Relaxed crystal structures

CuNiV4O12 (C2), relaxed in HSE06:
{"group": "C2", "cell": {"a": 9.775, "b": 8.812, "c": 5.834, "beta": 109.07}, "sites": [["Cu", "2a", 0, 0.001, 0], ["Ni", "2b", 0, 0.8332, 0.5], ["V", "4c", 0.1994, 0.5043, 0.4841], ["V", "4c", 0.2053, 0.3255, 0.9929], ["O", "4c", 0.1127, 0.8408, 0.892], ["O", "4c", 0.1229, -0.0005, 0.425], ["O", "4c", 0.1365, 0.4247, 0.19], ["O", "4c", 0.1438, 0.4018, 0.7009], ["O", "4c", 0.1432, 0.6787, 0.4726], ["O", "4c", 0.1477, 0.1507, 0.9842]]}

Cu3ZnNi4V16O48 (C2), relaxed in HSE06:
{"group": "C2", "cell": {"a": 11.639, "b": 17.701, "c": 9.816, "beta": 109.48}, "sites": [["Cu", "2a", 0, 0, 0], ["Cu", "2a", 0, 0.4936, 0], ["Cu", "2b", 0, 0.2469, 0.5], ["Zn", "2b", 0, 0.7451, 0.5], ["Ni", "4c", 0.2462, 0.8317, 0.4967], ["Ni", "4c", 0.2475, 0.581, 0.9998], ["V", "4c", 0.0001, 0.3325, 0.792], ["V", "4c", 0.0029, 0.8375, 0.7997], ["V", "4c", 0.0037, 0.0857, 0.2944], ["V", "4c", 0.0052, 0.5829, 0.292], ["V", "4c", 0.2401, 0.9941, 0.6992], ["V", "4c", 0.2411, 0.4962, 0.6992], ["V", "4c", 0.2418, 0.7454, 0.1985], ["V", "4c", 0.2497, 0.2453, 0.2044], ["O", "4c", 0.0051, 0.419, 0.8519], ["O", "4c", 0.0082, 0.1725, 0.3535], ["O", "4c", 0.0095, 0.9248, 0.8562], ["O", "4c", 0.0105, 0.6705, 0.3436], ["O", "4c", 0.0539, 0.5734, 0.8896], ["O", "4c", 0.0551, 0.0792, 0.8875], ["O", "4c", 0.0555, 0.8308, 0.38], ["O", "4c", 0.0569, 0.3263, 0.3898], ["O", "4c", 0.0933, 0.0351, 0.6367], ["O", "4c", 0.0936, 0.5357, 0.6362], ["O", "4c", 0.0967, 0.7883, 0.1327], ["O", "4c", 0.1005, 0.282, 0.1434], ["O", "4c", 0.1464, 0.2945, 0.8543], ["O", "4c", 0.1503, 0.048, 0.3551], ["O", "4c", 0.1498, 0.7977, 0.8589], ["O", "4c", 0.1518, 0.5446, 0.3566], ["O", "4c", 0.1941, 0.7491, 0.6154], ["O", "4c", 0.2133, 0.9991, 0.1234], ["O", "4c", 0.2139, 0.4968, 0.1235], ["O", "4c", 0.215, 0.2482, 0.6242], ["O", "4c", 0.2333, 0.6584, 0.1422], ["O", "4c", 0.2335, 0.9072, 0.6424], ["O", "4c", 0.235, 0.4094, 0.6429], ["O", "4c", 0.244, 0.1591, 0.1463]]}

CaCu3Ni4V16O48 (C2), relaxed in HSE06:
{"group": "C2", "cell": {"a": 11.682, "b": 17.797, "c": 9.893, "beta": 109.39}, "sites": [["Ca", "2a", 0, 0, 0], ["Cu", "2a", 0, 0.4993, 0], ["Cu", "2b", 0, 0.2562, 0.5], ["Cu", "2b", 0, 0.7438, 0.5], ["Ni", "4c", 0.2449, 0.5877, 0.0027], ["Ni", "4c", 0.2483, 0.8348, 0.5025], ["V", "4c", 0.001, 0.0937, 0.6972], ["V", "4c", 0.0024, 0.5852, 0.2944], ["V", "4c", 0.0031, 0.3389, 0.7949], ["V", "4c", 0.0052, 0.8355, 0.7822], ["V", "4c", 0.2394, 0.2464, 0.1998], ["V", "4c", 0.2389, 0.7532, 0.1983], ["V", "4c", 0.2418, 0.9989, 0.6972], ["V", "4c", 0.2464, 0.5007, 0.7001], ["O", "4c", 0.0065, 0.4249, 0.8546], ["O", "4c", 0.0083, 0.6715, 0.3524], ["O", "4c", 0.0095, 0.18, 0.3616], ["O", "4c", 0.0148, 0.9239, 0.8205], ["O", "4c", 0.0539, 0.5783, 0.8864], ["O", "4c", 0.0551, 0.3334, 0.386], ["O", "4c", 0.0571, 0.823, 0.3966], ["O", "4c", 0.0677, 0.091, 0.8737], ["O", "4c", 0.093, 0.2875, 0.1373], ["O", "4c", 0.0947, 0.7965, 0.1385], ["O", "4c", 0.0976, 0.5377, 0.6382], ["O", "4c", 0.0993, 0.044, 0.6288], ["O", "4c", 0.145, 0.0532, 0.3488], ["O", "4c", 0.1473, 0.546, 0.3584], ["O", "4c", 0.1496, 0.3021, 0.8549], ["O", "4c", 0.1505, 0.7963, 0.8518], ["O", "4c", 0.2101, 0.0017, 0.1221], ["O", "4c", 0.2132, 0.5047, 0.1268], ["O", "4c", 0.2145, 0.2551, 0.6256], ["O", "4c", 0.2173, 0.7488, 0.6247], ["O", "4c", 0.2259, 0.6673, 0.1389], ["O", "4c", 0.2323, 0.9117, 0.6446], ["O", "4c", 0.2347, 0.1601, 0.1425], ["O", "4c", 0.2426, 0.4157, 0.6394]]}

PbCu3Ni4V16O48 (C2), relaxed in r2SCAN:
{"group": "C2", "cell": {"a": 11.68, "b": 17.623, "c": 9.873, "beta": 109.48}, "sites": [["Pb", "2a", 0, 0, 0], ["Cu", "2a", 0, 0.5057, 0], ["Cu", "2b", 0, 0.2639, 0.5], ["Cu", "2b", 0, 0.7481, 0.5], ["Ni", "4c", 0.2389, 0.5933, 0.0015], ["Ni", "4c", 0.2499, 0.3382, 0.4958], ["V", "4c", 0.0024, 0.3448, 0.7946], ["V", "4c", 0.0038, 0.101, 0.6973], ["V", "4c", 0.0058, 0.5907, 0.2969], ["V", "4c", 0.0073, 0.8428, 0.7729], ["V", "4c", 0.2339, 0.7622, 0.1937], ["V", "4c", 0.2384, 0.2491, 0.201], ["V", "4c", 0.2408, 0.0023, 0.6964], ["V", "4c", 0.2426, 0.5063, 0.6971], ["O", "4c", 0.0045, 0.4327, 0.8542], ["O", "4c", 0.0105, 0.189, 0.3631], ["O", "4c", 0.0126, 0.6794, 0.3535], ["O", "4c", 0.0265, 0.9341, 0.7972], ["O", "4c", 0.0519, 0.5844, 0.8865], ["O", "4c", 0.057, 0.3402, 0.3894], ["O", "4c", 0.0623, 0.8273, 0.4061], ["O", "4c", 0.0779, 0.1004, 0.8752], ["O", "4c", 0.0913, 0.2911, 0.1356], ["O", "4c", 0.0934, 0.5444, 0.6316], ["O", "4c", 0.0937, 0.8135, 0.1387], ["O", "4c", 0.1004, 0.0511, 0.6242], ["O", "4c", 0.1424, 0.0595, 0.3408], ["O", "4c", 0.1505, 0.5494, 0.3646], ["O", "4c", 0.15, 0.799, 0.8498], ["O", "4c", 0.1507, 0.3091, 0.8569], ["O", "4c", 0.2103, 0.5111, 0.1256], ["O", "4c", 0.2138, 0.6754, 0.1284], ["O", "4c", 0.2171, 0.2603, 0.628], ["O", "4c", 0.2209, 0.7506, 0.6217], ["O", "4c", 0.2236, 0.0043, 0.1239], ["O", "4c", 0.2318, 0.9122, 0.6477], ["O", "4c", 0.2356, 0.1608, 0.1445], ["O", "4c", 0.2411, 0.42, 0.6335]]}

Cu3Ni4GeV16O48 (C2), relaxed in r2SCAN:
{"group": "C2", "cell": {"a": 11.541, "b": 17.6, "c": 9.812, "beta": 110.42}, "sites": [["Cu", "2a", 0, 0, 0], ["Cu", "2a", 0, 0.4928, 0], ["Cu", "2b", 0, 0.2496, 0.5], ["Ni", "4c", 0.2427, 0.8309, 0.4967], ["Ni", "4c", 0.2467, 0.5802, 0.9999], ["Ge", "2b", 0, 0.7471, 0.5], ["V", "4c", 0.0002, 0.3337, 0.7852], ["V", "4c", 0.0012, 0.0887, 0.7058], ["V", "4c", 0.0031, 0.5854, 0.3014], ["V", "4c", 0.0087, 0.8377, 0.7988], ["V", "4c", 0.238, 0.7444, 0.2007], ["V", "4c", 0.2451, 0.9929, 0.7026], ["V", "4c", 0.2474, 0.4943, 0.7022], ["V", "4c", 0.2485, 0.244, 0.2033], ["O", "4c", 0.0061, 0.1777, 0.352], ["O", "4c", 0.006, 0.421, 0.8431], ["O", "4c", 0.0134, 0.6773, 0.3653], ["O", "4c", 0.0148, 0.9261, 0.8483], ["O", "4c", 0.0441, 0.8257, 0.3912], ["O", "4c", 0.0555, 0.58, 0.8789], ["O", "4c", 0.0635, 0.0827, 0.8882], ["O", "4c", 0.0649, 0.3289, 0.3997], ["O", "4c", 0.0906, 0.7899, 0.1324], ["O", "4c", 0.0952, 0.5338, 0.6335], ["O", "4c", 0.0983, 0.0363, 0.6358], ["O", "4c", 0.0998, 0.28, 0.1456], ["O", "4c", 0.1498, 0.0501, 0.3529], ["O", "4c", 0.1497, 0.5442, 0.3603], ["O", "4c", 0.151, 0.2964, 0.8489], ["O", "4c", 0.1575, 0.7969, 0.869], ["O", "4c", 0.1762, 0.7501, 0.608], ["O", "4c", 0.2009, 0.4978, 0.1157], ["O", "4c", 0.2057, 0.9984, 0.117], ["O", "4c", 0.2226, 0.245, 0.6197], ["O", "4c", 0.2268, 0.6568, 0.1382], ["O", "4c", 0.2338, 0.9037, 0.6462], ["O", "4c", 0.2419, 0.157, 0.1447], ["O", "4c", 0.2469, 0.4054, 0.6474]]}

Cu3Ni4HfV16O48 (C2), relaxed in HSE06:
{"group": "C2", "cell": {"a": 11.636, "b": 17.947, "c": 9.969, "beta": 110.15}, "sites": [["Cu", "2a", 0, 0, 0], ["Cu", "2a", 0, 0.4833, 0], ["Cu", "2b", 0, 0.2463, 0.5], ["Ni", "4c", 0.2492, 0.5822, 0.0049], ["Ni", "4c", 0.2497, 0.3349, 0.5055], ["Hf", "2b", 0, 0.746, 0.5], ["V", "4c", 0.0012, 0.3311, 0.7844], ["V", "4c", 0.0012, 0.5817, 0.7075], ["V", "4c", 0.0016, 0.0874, 0.7013], ["V", "4c", 0.0062, 0.8381, 0.8013], ["V", "4c", 0.2374, 0.7462, 0.1982], ["V", "4c", 0.245, 0.994, 0.7006], ["V", "4c", 0.2464, 0.2469, 0.1989], ["V", "4c", 0.2496, 0.4965, 0.7058], ["O", "4c", 0.0074, 0.6713, 0.3514], ["O", "4c", 0.0082, 0.1732, 0.3594], ["O", "4c", 0.0079, 0.416, 0.8368], ["O", "4c", 0.0149, 0.9234, 0.8477], ["O", "4c", 0.054, 0.8284, 0.383], ["O", "4c", 0.0605, 0.3242, 0.3966], ["O", "4c", 0.0618, 0.577, 0.8811], ["O", "4c", 0.065, 0.0849, 0.877], ["O", "4c", 0.0939, 0.7926, 0.1311], ["O", "4c", 0.0992, 0.5352, 0.6391], ["O", "4c", 0.1, 0.0367, 0.6348], ["O", "4c", 0.1003, 0.2834, 0.1451], ["O", "4c", 0.1447, 0.5435, 0.3524], ["O", "4c", 0.1467, 0.048, 0.3506], ["O", "4c", 0.1484, 0.293, 0.8496], ["O", "4c", 0.1543, 0.798, 0.8638], ["O", "4c", 0.1899, 0.7511, 0.617], ["O", "4c", 0.205, 0.0027, 0.1188], ["O", "4c", 0.2089, 0.4978, 0.124], ["O", "4c", 0.2229, 0.249, 0.6267], ["O", "4c", 0.224, 0.6609, 0.1394], ["O", "4c", 0.2365, 0.9082, 0.6418], ["O", "4c", 0.2387, 0.1631, 0.1392], ["O", "4c", 0.2428, 0.4101, 0.6514]]}

Cu3MgNi4V16O48 (C2), relaxed in HSE06:
{"group": "C2", "cell": {"a": 11.641, "b": 17.699, "c": 9.814, "beta": 109.5}, "sites": [["Cu", "2a", 0, 0, 0], ["Cu", "2a", 0, 0.4935, 0], ["Cu", "2b", 0, 0.2469, 0.5], ["Mg", "2b", 0, 0.7457, 0.5], ["Ni", "4c", 0.2457, 0.8315, 0.4964], ["Ni", "4c", 0.2475, 0.5808, 0.9997], ["V", "4c", 0.0003, 0.3323, 0.2083], ["V", "4c", 0.0033, 0.8372, 0.8006], ["V", "4c", 0.0038, 0.0856, 0.2945], ["V", "4c", 0.0053, 0.5824, 0.2923], ["V", "4c", 0.2397, 0.9939, 0.699], ["V", "4c", 0.2412, 0.4959, 0.6992], ["V", "4c", 0.2418, 0.7454, 0.1983], ["V", "4c", 0.2498, 0.7451, 0.7955], ["O", "4c", 0.0047, 0.4188, 0.8517], ["O", "4c", 0.0083, 0.1725, 0.3536], ["O", "4c", 0.0104, 0.6695, 0.3448], ["O", "4c", 0.0099, 0.9247, 0.8565], ["O", "4c", 0.0539, 0.5732, 0.8895], ["O", "4c", 0.055, 0.0791, 0.8875], ["O", "4c", 0.0546, 0.8301, 0.3788], ["O", "4c", 0.0574, 0.3262, 0.3902], ["O", "4c", 0.0931, 0.0351, 0.6365], ["O", "4c", 0.0936, 0.5349, 0.6361], ["O", "4c", 0.0966, 0.7883, 0.1321], ["O", "4c", 0.1009, 0.2818, 0.1437], ["O", "4c", 0.146, 0.2945, 0.8538], ["O", "4c", 0.1504, 0.0479, 0.3552], ["O", "4c", 0.1502, 0.7971, 0.8609], ["O", "4c", 0.1521, 0.5442, 0.3568], ["O", "4c", 0.1925, 0.7492, 0.6155], ["O", "4c", 0.2132, 0.9989, 0.1233], ["O", "4c", 0.2143, 0.4966, 0.1236], ["O", "4c", 0.2157, 0.248, 0.6243], ["O", "4c", 0.2333, 0.6585, 0.1418], ["O", "4c", 0.2328, 0.907, 0.6422], ["O", "4c", 0.2357, 0.4091, 0.6432], ["O", "4c", 0.2441, 0.1589, 0.1468]]}

Cu3Ni4SnV16O48 (C2), relaxed in HSE06:
{"group": "C2", "cell": {"a": 11.626, "b": 17.921, "c": 9.954, "beta": 110.22}, "sites": [["Cu", "2a", 0, 0, 0], ["Cu", "2a", 0, 0.4839, 0], ["Cu", "2b", 0, 0.246, 0.5], ["Ni", "4c", 0.2476, 0.5816, 0.0038], ["Ni", "4c", 0.2487, 0.8343, 0.4953], ["Sn", "2b", 0, 0.7465, 0.5], ["V", "4c", 0.0003, 0.5827, 0.2956], ["V", "4c", 0.0024, 0.0871, 0.7021], ["V", "4c", 0.0018, 0.3305, 0.7843], ["V", "4c", 0.0069, 0.8376, 0.8008], ["V", "4c", 0.2368, 0.7455, 0.1988], ["V", "4c", 0.2461, 0.2461, 0.1997], ["V", "4c", 0.2458, 0.9935, 0.7013], ["V", "4c", 0.2488, 0.4966, 0.7042], ["O", "4c", 0.007, 0.1731, 0.3582], ["O", "4c", 0.0081, 0.4153, 0.8373], ["O", "4c", 0.0117, 0.6726, 0.3529], ["O", "4c", 0.0151, 0.9229, 0.8476], ["O", "4c", 0.0511, 0.8282, 0.385], ["O", "4c", 0.0602, 0.5777, 0.8785], ["O", "4c", 0.0606, 0.324, 0.3968], ["O", "4c", 0.0658, 0.0842, 0.8783], ["O", "4c", 0.0931, 0.7921, 0.1316], ["O", "4c", 0.0988, 0.5364, 0.6369], ["O", "4c", 0.1004, 0.0361, 0.6356], ["O", "4c", 0.0997, 0.2819, 0.1459], ["O", "4c", 0.1454, 0.5426, 0.3544], ["O", "4c", 0.1463, 0.0482, 0.3502], ["O", "4c", 0.1495, 0.2928, 0.8497], ["O", "4c", 0.1548, 0.7978, 0.8622], ["O", "4c", 0.1876, 0.7509, 0.6154], ["O", "4c", 0.2065, 0.0021, 0.1202], ["O", "4c", 0.2065, 0.4978, 0.1226], ["O", "4c", 0.2231, 0.2485, 0.6259], ["O", "4c", 0.2236, 0.6602, 0.1396], ["O", "4c", 0.2368, 0.9073, 0.6436], ["O", "4c", 0.2396, 0.1623, 0.1397], ["O", "4c", 0.243, 0.4101, 0.6493]]}

Cu3CdNi4V16O48 (C2), relaxed in HSE06:
{"group": "C2", "cell": {"a": 11.668, "b": 17.787, "c": 9.875, "beta": 109.38}, "sites": [["Cu", "2a", 0, 0, 0], ["Cu", "2a", 0, 0.4884, 0], ["Cu", "2b", 0, 0.2438, 0.5], ["Cd", "2b", 0, 0.7431, 0.5], ["Ni", "4c", 0.2473, 0.3316, 0.5027], ["Ni", "4c", 0.2479, 0.579, 0.002], ["V", "4c", 0.0001, 0.8376, 0.8019], ["V", "4c", 0.002, 0.3294, 0.7938], ["V", "4c", 0.0032, 0.0833, 0.2948], ["V", "4c", 0.0051, 0.58, 0.2843], ["V", "4c", 0.2396, 0.4967, 0.6985], ["V", "4c", 0.2396, 0.9911, 0.6996], ["V", "4c", 0.2414, 0.7431, 0.1977], ["V", "4c", 0.2473, 0.2447, 0.2008], ["O", "4c", 0.0068, 0.1695, 0.3543], ["O", "4c", 0.0076, 0.4156, 0.8525], ["O", "4c", 0.009, 0.924, 0.8602], ["O", "4c", 0.0134, 0.6685, 0.3243], ["O", "4c", 0.0551, 0.0776, 0.8864], ["O", "4c", 0.0546, 0.3228, 0.3872], ["O", "4c", 0.0561, 0.5677, 0.8949], ["O", "4c", 0.0643, 0.8342, 0.3758], ["O", "4c", 0.0931, 0.0322, 0.6371], ["O", "4c", 0.0945, 0.539, 0.6378], ["O", "4c", 0.0981, 0.281, 0.1394], ["O", "4c", 0.0984, 0.7877, 0.1301], ["O", "4c", 0.1473, 0.2906, 0.8574], ["O", "4c", 0.1469, 0.7979, 0.8514], ["O", "4c", 0.1497, 0.0464, 0.3549], ["O", "4c", 0.1507, 0.541, 0.353], ["O", "4c", 0.2065, 0.7467, 0.6204], ["O", "4c", 0.2139, 0.2483, 0.6261], ["O", "4c", 0.2143, 0.999, 0.1251], ["O", "4c", 0.2165, 0.4935, 0.1244], ["O", "4c", 0.2285, 0.4106, 0.6401], ["O", "4c", 0.2321, 0.6559, 0.1444], ["O", "4c", 0.2347, 0.9048, 0.6425], ["O", "4c", 0.2438, 0.1594, 0.1408]]}

Cu3Ni4MnV16O48 (C2), relaxed in HSE06:
{"group": "C2", "cell": {"a": 11.651, "b": 17.733, "c": 9.836, "beta": 109.45}, "sites": [["Cu", "2a", 0, 0, 0], ["Cu", "2a", 0, 0.4916, 0], ["Cu", "2b", 0, 0.2457, 0.5], ["Ni", "4c", 0.2476, 0.5802, 0.0006], ["Ni", "4c", 0.2481, 0.8315, 0.4968], ["Mn", "2b", 0, 0.7447, 0.5], ["V", "4c", 0.0004, 0.3313, 0.7923], ["V", "4c", 0.0021, 0.8375, 0.8012], ["V", "4c", 0.0036, 0.0848, 0.2945], ["V", "4c", 0.0051, 0.5814, 0.2896], ["V", "4c", 0.2397, 0.9929, 0.6993], ["V", "4c", 0.2409, 0.496, 0.6993], ["V", "4c", 0.2417, 0.7446, 0.1982], ["V", "4c", 0.2491, 0.2449, 0.2029], ["O", "4c", 0.0056, 0.4177, 0.8518], ["O", "4c", 0.0078, 0.1714, 0.3538], ["O", "4c", 0.0096, 0.9246, 0.8577], ["O", "4c", 0.0109, 0.6692, 0.3386], ["O", "4c", 0.0551, 0.0786, 0.8871], ["O", "4c", 0.0547, 0.5713, 0.8914], ["O", "4c", 0.0566, 0.325, 0.3893], ["O", "4c", 0.0578, 0.8314, 0.378], ["O", "4c", 0.0931, 0.0341, 0.6368], ["O", "4c", 0.094, 0.5359, 0.6369], ["O", "4c", 0.0974, 0.7881, 0.1316], ["O", "4c", 0.0999, 0.2816, 0.1423], ["O", "4c", 0.1464, 0.2931, 0.8548], ["O", "4c", 0.149, 0.7975, 0.8575], ["O", "4c", 0.1501, 0.0474, 0.3549], ["O", "4c", 0.1516, 0.5432, 0.3554], ["O", "4c", 0.1972, 0.7482, 0.6172], ["O", "4c", 0.2133, 0.9989, 0.1236], ["O", "4c", 0.215, 0.248, 0.6248], ["O", "4c", 0.2148, 0.4955, 0.1239], ["O", "4c", 0.2328, 0.6576, 0.1428], ["O", "4c", 0.2334, 0.9062, 0.6423], ["O", "4c", 0.2337, 0.4094, 0.6426], ["O", "4c", 0.2439, 0.159, 0.1445]]}
